Relaxed surfaces of Fe14CoAl (Cmmm)

Miller indices refer to the conventional cell with roughly a = 5.7 Å, b = 8.1 Å, c = 8.1 Å. A slab's termination, or an adsorbate's site, needn't be the most stable one. Unless it was free, the lattice is the bulk crystal's, which may come from another functional.

A (001) slab (2 Al, 2 Co and 28 Fe atoms, net moment 78.1 μB), relaxed in r2SCAN with the first 16 atoms held:
32
Lattice="4.966 0 0 -1.6096 4.6979 0 0 0 28.2727" pbc="T T F"
Fe 0.867 1.213 11.103
Fe 3.354 1.152 11.126
Fe 0.003 3.546 11.126
Fe 2.49 3.485 11.103
Al 0 0 13.133
Fe 2.483 0 13.133
Fe -0.805 2.349 13.133
Co 1.678 2.349 13.133
Fe 3.354 1.152 15.14
Fe 0.003 3.546 15.14
Fe 0.867 1.213 15.163
Fe 2.49 3.485 15.163
Fe 0 0 17.168
Fe 2.483 0 17.168
Fe -0.805 2.349 17.168
Fe 1.678 2.349 17.168
Fe 0.845 1.182 7.102
Fe 3.327 1.171 7.107
Fe 0.029 3.527 7.107
Fe 2.512 3.516 7.102
Fe 0 0 9.085
Fe 2.483 0 9.101
Fe -0.805 2.349 9.101
Fe 1.678 2.349 9.07
Fe 3.358 1.149 19.177
Fe 0.862 1.206 19.207
Fe -0.002 3.549 19.177
Fe 2.495 3.492 19.207
Fe 2.483 0 21.091
Fe -0.805 2.349 21.091
Co 1.678 2.349 21.159
Al 0 0 21.39

A (111) slab (3 Al, 3 Co and 42 Fe atoms, net moment 117.8 μB), relaxed in r2SCAN with the first 16 atoms held:
48
Lattice="4.966 0 0 1.6096 9.3377 0 0 0 24.357" pbc="T T F"
Fe 4.099 2.343 11.13
Fe 4.963 7.005 11.145
Fe 0 0 11.17
Fe 2.483 0 11.17
Fe 1.612 2.332 11.195
Fe 0.805 4.669 11.17
Co 3.288 4.669 11.17
Fe 2.476 6.994 11.209
Fe 0.867 1.123 13.227
Fe 3.354 1.173 13.185
Fe 2.483 3.487 13.2
Al 4.966 3.487 13.2
Fe 1.612 5.801 13.214
Fe 4.099 5.851 13.172
Fe 3.288 8.156 13.2
Fe 5.771 8.156 13.2
Fe 5.684 4.681 7.041
Fe 4.964 0.054 7.119
Fe 1.612 2.329 7.128
Fe 2.486 7.077 7.054
Fe 4.105 2.389 7.153
Fe 3.211 4.693 7.192
Fe 4.07 9.282 7.153
Co 4.966 7.009 7.253
Fe 0.805 1.179 9.148
Fe 3.283 1.167 9.124
Fe 4.965 3.542 9.121
Fe 4.094 5.837 9.145
Al 1.616 5.865 9.111
Fe 5.715 8.212 9.126
Fe 2.469 3.491 9.16
Fe 3.218 8.153 9.151
Fe 2.521 0.006 15.226
Co 1.649 2.316 15.196
Fe 3.34 4.64 15.198
Fe 2.5 6.975 15.232
Fe 4.975 6.982 15.226
Fe 1.634 9.308 15.237
Fe 4.118 2.29 15.266
Fe 0.847 4.634 15.275
Fe 0.906 1.151 17.145
Fe 2.435 3.456 17.153
Fe 1.684 5.793 17.247
Fe 4.157 5.797 17.205
Fe 5.899 8.096 17.193
Fe 3.393 8.165 17.242
Fe 4.929 3.429 17.272
Al 3.388 1.099 17.505

A (010) slab (3 Al, 3 Co and 42 Fe atoms, net moment 117.8 μB), relaxed in r2SCAN with the first 16 atoms held:
48
Lattice="5.7737 0 0 0 8.0698 0 0 0 24.2808" pbc="T T F"
Fe 0 0 11.111
Fe 2.887 0 11.111
Fe 1.396 2.005 11.111
Fe 4.378 2.005 11.111
Co 0 4.035 11.111
Al 2.887 4.035 11.111
Fe 1.396 6.065 11.111
Fe 4.378 6.065 11.111
Fe 1.443 0 13.131
Fe 4.33 0 13.131
Fe 2.887 2.028 13.092
Fe 1.443 4.035 13.131
Fe 4.33 4.035 13.131
Fe 2.887 6.042 13.092
Fe 0 2.028 13.17
Fe 0 6.042 13.17
Al 0 4.035 6.861
Fe 0 0 7.06
Fe 2.887 0 7.105
Fe 1.497 1.999 7.14
Fe 4.276 1.999 7.14
Co 2.887 4.035 7.137
Fe 1.497 6.071 7.14
Fe 4.276 6.071 7.14
Fe 1.44 0 9.092
Fe 4.333 0 9.092
Fe 0 2.022 9.057
Fe 2.887 2.02 9.146
Fe 1.429 4.035 9.052
Fe 4.345 4.035 9.052
Fe 0 6.048 9.057
Fe 2.887 6.049 9.146
Fe 0 0 15.137
Fe 2.887 0 15.152
Fe 1.482 2.011 15.153
Fe 4.292 2.011 15.153
Al 0 4.035 15.188
Co 2.887 4.035 15.156
Fe 1.482 6.059 15.153
Fe 4.292 6.059 15.153
Fe 1.4 0 17.129
Fe 4.374 0 17.129
Fe 0 2.055 17.091
Fe 0 6.014 17.091
Fe 2.887 1.979 17.178
Fe 1.53 4.035 17.186
Fe 4.243 4.035 17.186
Fe 2.887 6.091 17.178

A (110) slab (3 Al, 3 Co and 42 Fe atoms, net moment 118.5 μB), relaxed in r2SCAN with the first 16 atoms held:
48
Lattice="4.966 0 0 0 8.0698 0 0 0 27.082" pbc="T T F"
Fe 0.867 2.005 11.829
Fe 3.354 2.028 11.768
Fe 3.354 6.042 11.768
Fe 0.867 6.065 11.829
Fe 1.678 0 12.965
Fe 4.161 0 12.965
Co 1.678 4.035 12.965
Fe 4.161 4.035 12.965
Fe 2.49 2.005 14.101
Fe 2.49 6.065 14.101
Fe 0.003 2.028 14.162
Fe 0.003 6.042 14.162
Fe 0.873 0 15.314
Fe 3.356 0 15.314
Fe 0.873 4.035 15.314
Al 3.356 4.035 15.314
Fe 4.797 1.973 7.149
Fe 4.797 6.096 7.149
Fe 2.308 2.083 7.204
Fe 2.308 5.987 7.204
Fe 0.839 0 8.24
Fe 3.31 0 8.186
Fe 0.825 4.035 8.177
Co 3.311 4.035 8.3
Fe 4.087 1.992 9.418
Fe 4.087 6.077 9.418
Fe 1.604 2.031 9.464
Fe 1.604 6.038 9.464
Fe 2.48 0 10.618
Fe 4.963 0 10.626
Al 0.009 4.035 10.591
Fe 2.485 4.035 10.625
Fe 1.737 2.032 16.467
Fe 4.219 2.003 16.52
Fe 1.737 6.038 16.467
Fe 4.219 6.067 16.52
Co 0.059 4.035 17.614
Fe 0.08 0 17.663
Fe 2.557 0 17.663
Fe 2.536 4.035 17.68
Fe 0.827 2.025 18.873
Fe 3.316 2.014 18.901
Fe 0.827 6.045 18.873
Fe 3.316 6.056 18.901
Fe 4.406 4.035 19.834
Fe 4.397 0 19.946
Fe 1.91 0 19.95
Al 1.911 4.035 20.104

A (021) slab (3 Al, 3 Co and 42 Fe atoms, net moment 120.4 μB), relaxed in r2SCAN with the first 16 atoms held:
48
Lattice="5.7737 0 0 -2.8869 9.0249 0 0 0 24.1061" pbc="T T F"
Fe 1.443 0.905 10.683
Fe 4.33 0.905 10.683
Co 0 5.417 10.683
Al 2.887 5.417 10.683
Fe 0 2.701 11.626
Fe 2.887 2.735 11.556
Fe -1.396 7.232 11.592
Fe 1.396 7.232 11.592
Fe 0 0 12.49
Fe 2.887 0 12.49
Fe -1.443 4.512 12.49
Fe 1.443 4.512 12.49
Fe 1.491 1.793 13.387
Fe 4.283 1.793 13.387
Fe 0 6.289 13.423
Fe 2.887 6.324 13.353
Al 0 7.166 7.014
Fe 1.439 2.619 7.177
Fe 4.334 2.619 7.177
Co 2.887 7.157 7.191
Fe 0 4.513 7.911
Fe -1.474 9.015 7.938
Fe 1.474 9.015 7.938
Fe 2.887 4.472 7.991
Fe -1.431 6.31 8.847
Fe 1.431 6.31 8.847
Fe 0 1.774 8.877
Fe 2.887 1.791 8.876
Fe 0 8.141 9.732
Fe 1.401 3.603 9.774
Fe 4.373 3.603 9.774
Fe 2.887 8.094 9.817
Al 0 3.582 14.326
Co 2.887 3.6 14.304
Fe -1.447 8.11 14.301
Fe 1.447 8.11 14.301
Fe 0 0.948 15.196
Fe 2.887 0.878 15.222
Fe -1.48 5.425 15.206
Fe 1.48 5.425 15.206
Fe 2.887 7.237 16.148
Fe 1.5 2.701 16.165
Fe 4.274 2.701 16.165
Fe 0 7.208 16.156
Fe 1.434 0.065 16.917
Fe 4.34 0.065 16.917
Fe 0 4.558 16.888
Fe 2.887 4.599 16.961

A (100) slab (4 Al, 4 Co and 56 Fe atoms, net moment 160.9 μB), relaxed in r2SCAN with the first 32 atoms held:
64
Lattice="8.0698 0 0 0 8.0814 0 0 0 24.2916" pbc="T T F"
Fe 0 2.02 10.004
Fe 4.035 2.02 10.004
Fe 2.005 4.041 9.957
Fe 6.065 4.041 9.957
Fe 0 6.061 10.004
Fe 4.035 6.061 10.004
Fe 2.005 0 10.052
Fe 6.065 0 10.052
Fe 0 0 11.448
Co 4.035 0 11.448
Fe 2.028 2.059 11.448
Fe 6.042 2.059 11.448
Fe 0 4.041 11.448
Al 4.035 4.041 11.448
Fe 2.028 6.022 11.448
Fe 6.042 6.022 11.448
Fe 2.005 0 12.844
Fe 6.065 0 12.844
Fe 0 2.02 12.891
Fe 4.035 2.02 12.891
Fe 2.005 4.041 12.939
Fe 6.065 4.041 12.939
Fe 0 6.061 12.891
Fe 4.035 6.061 12.891
Fe 0 0 14.335
Al 4.035 0 14.335
Fe 2.028 1.981 14.335
Fe 6.042 1.981 14.335
Fe 0 4.041 14.335
Co 4.035 4.041 14.335
Fe 2.028 6.1 14.335
Fe 6.042 6.1 14.335
Fe 1.819 0 7.09
Fe 6.25 0 7.09
Fe 4.035 2.241 7.116
Fe 4.035 5.841 7.116
Fe 0 2.013 7.171
Fe 2.037 4.041 7.174
Fe 6.033 4.041 7.174
Fe 0 6.068 7.171
Al 4.035 0 8.44
Fe 2.058 1.969 8.524
Fe 6.011 1.969 8.524
Fe 0 4.041 8.535
Fe 2.058 6.112 8.524
Fe 6.011 6.112 8.524
Fe 0 0 8.576
Co 4.035 4.041 8.6
Fe 2.005 0 15.846
Fe 6.065 0 15.846
Fe 0 2.011 15.795
Fe 4.035 2.039 15.807
Fe 2.029 4.041 15.76
Fe 6.04 4.041 15.76
Fe 4.035 6.043 15.807
Fe 0 6.07 15.795
Co 4.035 0 17.029
Fe 0 4.041 17.147
Fe 0 0 17.167
Fe 2.018 2.09 17.168
Fe 6.052 2.09 17.168
Fe 2.018 5.991 17.168
Fe 6.052 5.991 17.168
Al 4.035 4.041 17.295

A (011) slab (4 Al, 4 Co and 56 Fe atoms, net moment 161.1 μB), relaxed in r2SCAN with the first 32 atoms held:
64
Lattice="5.7737 0 0 0 11.4206 0 0 0 24.1767" pbc="T T F"
Fe 1.443 1.43 9.934
Fe 4.33 1.43 9.934
Fe 1.396 4.276 9.925
Fe 4.378 4.276 9.925
Fe 1.443 7.14 9.934
Fe 4.33 7.14 9.934
Fe 1.491 10.004 9.942
Fe 4.283 10.004 9.942
Fe 2.887 2.89 11.341
Fe 0 8.586 11.326
Fe 0 0 11.361
Fe 2.887 0 11.361
Fe 0 2.835 11.396
Co 0 5.71 11.361
Al 2.887 5.71 11.361
Fe 2.887 8.53 11.381
Fe 1.491 1.417 12.78
Fe 4.283 1.417 12.78
Fe 1.443 4.281 12.789
Fe 4.33 4.281 12.789
Fe 1.396 7.144 12.798
Fe 4.378 7.144 12.798
Fe 1.443 9.991 12.789
Fe 4.33 9.991 12.789
Fe 0 0.031 14.196
Al 0 2.851 14.217
Co 2.887 2.851 14.217
Fe 0 5.671 14.237
Fe 2.887 5.726 14.181
Fe 0 8.561 14.217
Fe 2.887 8.561 14.217
Fe 2.887 11.396 14.252
Fe 1.45 1.419 7.125
Fe 4.324 1.419 7.125
Fe 1.462 4.288 7.131
Fe 4.312 4.288 7.131
Fe 1.59 7.049 7.087
Fe 4.184 7.049 7.087
Fe 1.592 10.083 7.078
Fe 4.182 10.083 7.078
Al 0 8.595 8.431
Fe 2.887 0.029 8.495
Fe 0 2.84 8.464
Fe 2.887 2.861 8.485
Fe 2.887 5.686 8.544
Fe 0 5.766 8.455
Co 2.887 8.563 8.48
Fe 0 11.362 8.466
Fe 1.44 1.416 15.699
Fe 4.334 1.416 15.699
Fe 1.487 4.279 15.674
Fe 4.286 4.279 15.674
Fe 1.449 7.124 15.652
Fe 4.325 7.124 15.652
Fe 1.407 9.991 15.665
Fe 4.367 9.991 15.665
Fe 0 2.928 16.987
Fe 0 5.709 16.999
Fe 2.887 5.657 17.021
Fe 0 8.557 17.015
Fe 2.887 8.567 16.961
Co 0 11.384 16.985
Fe 2.887 2.773 17.059
Al 2.887 11.366 17.131

A (201) slab (4 Al, 4 Co and 56 Fe atoms, net moment 160.7 μB), relaxed in r2SCAN with the first 24 atoms held:
64
Lattice="8.0814 0 0 4.0407 8.5706 0 0 0 24.3738" pbc="T T F"
Co 4.041 3.799 10.508
Al 8.081 3.799 10.508
Fe 6.061 8.084 10.508
Fe 10.102 8.084 10.508
Fe 4.041 1.418 11.139
Fe 8.081 1.386 11.229
Fe 6.1 5.689 11.184
Fe 10.063 5.689 11.184
Fe 2.02 3.313 11.867
Fe 6.061 3.313 11.867
Fe 4.041 7.598 11.867
Fe 8.081 7.598 11.867
Fe 4.041 5.24 12.506
Fe 2.059 0.937 12.551
Fe 6.022 0.937 12.551
Fe 8.081 5.208 12.596
Al 4.041 2.827 13.227
Co 8.081 2.827 13.227
Fe 6.061 7.112 13.227
Fe 10.102 7.112 13.227
Fe 4.041 0.413 13.947
Fe 8.081 0.445 13.857
Fe 6.022 4.716 13.903
Fe 10.141 4.716 13.903
Fe 2.014 3.067 7.188
Fe 6.068 3.067 7.188
Fe 4.041 7.463 7.17
Fe 8.081 7.159 7.269
Al 4.041 4.87 7.646
Fe 2.029 0.556 7.821
Fe 6.052 0.556 7.821
Co 8.081 4.721 7.921
Fe 8.081 2.312 8.347
Fe 4.041 2.397 8.431
Fe 5.981 6.66 8.405
Fe 10.181 6.66 8.405
Fe 8.081 8.569 9.14
Fe 8.081 0.011 9.19
Fe 2.052 4.3 9.164
Fe 6.03 4.3 9.164
Fe 1.994 1.912 9.822
Fe 6.088 1.912 9.822
Fe 8.081 6.203 9.768
Fe 4.041 6.167 9.855
Fe 1.964 2.336 14.592
Fe 6.117 2.336 14.592
Fe 4.041 6.62 14.601
Fe 8.081 6.617 14.594
Fe 8.081 4.217 15.23
Fe 4.041 4.219 15.306
Fe 6.013 8.528 15.267
Fe 10.149 8.528 15.267
Co 4.041 1.836 15.875
Fe 6.065 6.142 16.009
Fe 10.098 6.142 16.009
Al 8.081 1.822 16.174
Fe 1.994 3.692 16.589
Fe 6.088 3.692 16.589
Fe 8.081 7.941 16.565
Fe 4.041 7.861 16.661
Fe 2.281 1.19 17.227
Fe 5.801 1.19 17.227
Fe 4.041 5.467 17.247
Fe 8.081 5.488 17.226
